Relaxed point defects in Ag2HgGeTe2S2 (C2)

Each is one defect in a periodic cell, named by the atoms that it adds and removes. Nearby atoms may have rearranged, and its site needn't be the most stable one. Unless it was free, the lattice is the bulk crystal's, which may come from another functional.

Y in place of one Ge atom (Ag12Ge5Hg6S12Te12Y, charge -1), loosely relaxed in r2SCAN+rVV10:
48
Lattice="4.1327 -8.8929 5.4029 4.1327 8.8929 5.4029 -5.0205 0 10.7058" pbc="T T T"
S 0.525 -1.424 1.951
Ag 1.776 -2.685 3.71
Ag 1.734 3.187 3.76
Te -0.392 1.428 4.551
Hg 4.064 -0.589 5.451
Hg 4.015 5.587 5.465
Te 1.788 4.197 6.342
Te 1.914 -2 6.375
Ag 0.131 0.072 6.924
S 5.134 -4.522 7.135
S -1.954 -1.467 7.204
S 4.612 1.396 7.27
Ge 2.868 2.532 8.07
Ge 2.904 8.641 8.1
Y 3.051 -3.901 8.473
S 1.075 1.432 8.816
S 0.602 -4.599 8.898
Ag -0.764 3.224 8.98
Ag -1.003 -2.666 9.127
Ag 5.853 0.308 9.153
Te -2.594 1.134 9.784
Te 3.993 4.139 9.804
Te 3.945 -1.617 10.087
Hg 1.266 -6.312 10.67
Hg 1.551 -0.457 10.714
Hg 1.804 5.478 10.82
Te -0.523 4.208 11.57
Te -0.714 -1.724 11.681
Te 6.19 1.422 11.672
Ag 3.933 3.029 12.338
Ag -2.617 0.283 12.457
S 2.115 -4.477 12.591
Ag 4.028 -2.707 12.622
S 2.042 1.422 12.671
Ge 0.365 -3.365 13.413
Ge 0.389 8.485 13.441
Ge 0.325 2.607 13.475
S -1.389 -4.495 14.201
S 5.334 -1.424 14.333
S -1.42 1.461 14.271
Ag 3.414 0.221 14.359
Te 1.397 -1.701 15.151
Te 1.24 4.224 15.327
Hg -0.592 -6.279 16.119
Te 3.332 1.062 17.064
Ag 1.769 -2.612 17.719
Ag 1.497 3.114 17.866
S 2.718 -1.457 19.67

Y in place of one Ge atom (Ag12Ge5Hg6S12Te12Y, charge +1), loosely relaxed in r2SCAN+rVV10:
48
Lattice="4.1327 -8.8929 5.4029 4.1327 8.8929 5.4029 -5.0205 0 10.7058" pbc="T T T"
S 0.388 -1.396 1.836
Ag 1.767 -2.574 3.57
Ag 1.662 3.005 3.878
Te -0.447 1.304 4.623
Te 1.85 -1.474 6.107
Te 1.825 4.248 6.32
Y 2.466 -4.356 6.381
S -2.018 -1.539 7.248
Ag -0.144 0.211 7.198
S 4.81 -4.492 7.439
S 4.629 1.439 7.382
Ge 2.857 2.603 8.093
Ge 2.822 8.616 8.15
S 1.154 1.461 8.941
S 1.541 -3.873 9.011
Ag -0.783 -2.831 9.028
Ag 5.978 0.365 9.108
Ag -0.786 3.087 9.078
Te 3.289 -2.18 9.544
Te -2.424 0.863 9.839
Te 3.826 4.41 9.802
Hg 1.492 5.751 10.635
Hg 1.529 -5.969 10.713
Hg 1.546 -0.504 10.904
Te 6.272 1.39 11.639
Te -0.569 4.2 11.61
Te -0.76 -1.898 11.746
Ag 3.844 2.656 11.841
Ag 3.853 -2.641 12.19
Ag -2.603 0.109 12.622
S 2.107 -4.459 12.834
S 2.072 1.294 12.771
Ge 0.346 8.504 13.404
Ge 0.4 2.638 13.456
Ge 0.329 -3.344 13.621
S 5.109 -1.456 14.04
S -1.361 1.519 14.236
S -1.432 -4.523 14.449
Ag 3.407 0.31 14.633
Te 1.452 -1.713 15.314
Te 1.452 4.144 15.345
Hg -0.806 -0.365 16.062
Hg -0.889 5.483 16.062
Hg 0.141 -6.358 16.581
Te 3.514 1.372 17.112
Ag 1.618 -2.782 17.835
Ag 1.473 3.137 18.036
S 2.681 -1.463 19.629

Y in place of one Ge atom (Ag12Ge5Hg6S12Te12Y, atomic moments summing to 0.7 μB), loosely relaxed in r2SCAN+rVV10:
48
Lattice="4.1327 -8.8929 5.4029 4.1327 8.8929 5.4029 -5.0205 0 10.7058" pbc="T T T"
S 0.474 -1.442 1.962
Ag 1.637 -2.539 3.881
Ag 1.7 3.022 3.93
Te -0.395 1.297 4.653
Te 1.858 4.315 6.33
Y 2.486 -4.442 6.439
Te 2.064 -1.502 6.455
S -2.002 -1.512 7.202
Ag -0.09 0.191 7.2
S 4.724 1.563 7.401
S 4.864 -4.571 7.45
Ge 2.913 2.665 8.08
Ge 2.885 8.659 8.128
S 0.975 -4.462 8.592
S 1.162 1.564 8.907
Ag -0.813 3.191 8.91
Ag -0.872 -2.811 9.013
Ag 5.444 -0.049 9.226
Te 3.674 -2.045 9.618
Te -2.407 0.953 9.758
Te 3.859 4.265 9.967
Hg 1.394 -6.088 10.458
Hg 1.709 -0.547 10.734
Hg 1.546 5.696 10.654
Te 6.31 1.317 11.515
Te -0.594 4.173 11.543
Te -0.664 -1.804 11.638
Ag 3.901 -2.631 12.328
Ag -2.558 0.086 12.544
Ag 3.929 2.867 12.475
S 2.052 -4.403 12.66
S 2.046 1.326 12.677
Ge 0.401 2.646 13.424
Ge 0.355 8.507 13.385
Ge 0.337 -3.27 13.555
S 5.195 -1.396 14.121
S -1.372 1.511 14.188
S -1.438 -4.387 14.43
Ag 3.369 0.329 14.536
Te 1.45 -1.693 15.313
Te 1.365 4.175 15.333
Hg -0.918 5.606 16.011
Hg -0.77 -0.24 16.085
Hg -0.049 -6.521 16.612
Te 3.469 1.325 17.098
Ag 1.639 -2.812 17.837
Ag 1.552 3.268 18.023
S 2.685 -1.42 19.615
